Relaxed point defects in HfTi5C4 (C2/m)

Each is one defect in a periodic cell, named by the atoms that it adds and removes. Nearby atoms may have rearranged, and its site needn't be the most stable one. Unless it was free, the lattice is the bulk crystal's, which may come from another functional.

One interstitial C atom (C33Hf8Ti40), relaxed in r2SCAN with the lattice free:
81
Lattice="-13.4713 0 -0.0389 15.0416 -6.2546 -5.9827 -30.0831 0 11.9653" pbc="T T T"
C 1.164 -4.69 -4.469
Ti 3.262 -4.767 -4.067
Ti 7.509 -4.703 -2.997
Ti -1.722 -4.698 -1.952
Ti -8.45 -3.127 -1.96
C 0.36 -4.689 -1.622
C -6.361 -3.132 -1.621
Ti -10.981 -4.764 -0.986
Ti -4.267 -3.13 -0.896
Ti -11.005 -1.574 -0.922
C -8.903 -4.679 -0.583
C -2.179 -3.131 -0.61
C -8.921 -1.568 -0.622
Hf -6.726 -4.695 -0.026
Hf 0.014 -3.129 -0.025
Hf -6.736 -1.565 -0.025
C -11.281 -3.118 0.536
C -11.294 0 0.49
C -4.547 -4.692 0.56
C -4.554 -1.565 0.559
Ti -9.214 -3.135 0.831
Ti -2.466 -1.564 0.84
Ti -9.201 0 0.823
Ti -2.462 -4.689 0.851
C -13.834 -4.69 1.534
C -13.877 -1.566 1.513
C -7.115 -3.129 1.573
C -7.122 0 1.56
Ti -11.734 -4.674 1.867
Ti -5.009 -3.127 1.907
Ti -11.78 -1.488 1.915
Ti -5.016 0 1.905
Ti -14.258 -3.128 2.943
Ti -7.515 -4.685 2.988
Ti -7.533 -1.552 2.985
Ti -14.158 0 2.965
C -12.124 0 3.46
Ti -16.77 -4.682 4.015
Ti -23.491 -3.128 4.023
Ti -16.763 -1.557 4.03
Ti -23.582 0 4.044
C -14.656 -4.688 4.359
C -21.403 -3.123 4.362
C -14.681 -1.566 4.361
C -21.381 0 4.354
Ti -26.022 -1.491 4.996
Ti -26.046 -4.682 5.061
Ti -19.309 -3.126 5.086
Ti -19.301 0 5.087
C -23.963 -4.687 5.36
C -17.221 -3.124 5.372
C -23.945 -1.576 5.4
C -17.221 0 5.385
Hf -21.778 -4.69 5.958
Hf -15.027 -3.127 5.958
Hf -21.768 -1.561 5.957
Hf -15.039 0 5.964
C -19.596 -4.691 6.542
C -26.322 -3.137 6.518
C -19.589 -1.564 6.542
C -26.321 0 6.52
Ti -17.507 -4.692 6.823
Ti -24.255 -3.12 6.814
Ti -17.504 -1.566 6.834
Ti -24.228 0 6.846
C -28.875 -1.566 7.516
C -22.157 -3.127 7.556
C -22.155 0 7.552
Ti -26.776 -1.581 7.85
Ti -20.051 -3.128 7.89
Ti -20.042 0 7.895
Ti -29.299 -3.128 8.925
Ti -29.298 0 8.924
Ti -22.557 -1.57 8.971
Ti -31.811 -1.573 9.997
Ti -38.533 0 9.988
C -29.698 -1.567 10.341
C -36.439 0 10.344
Ti -34.36 0 11.069
C -32.274 0 11.338
Hf -30.095 0 11.92
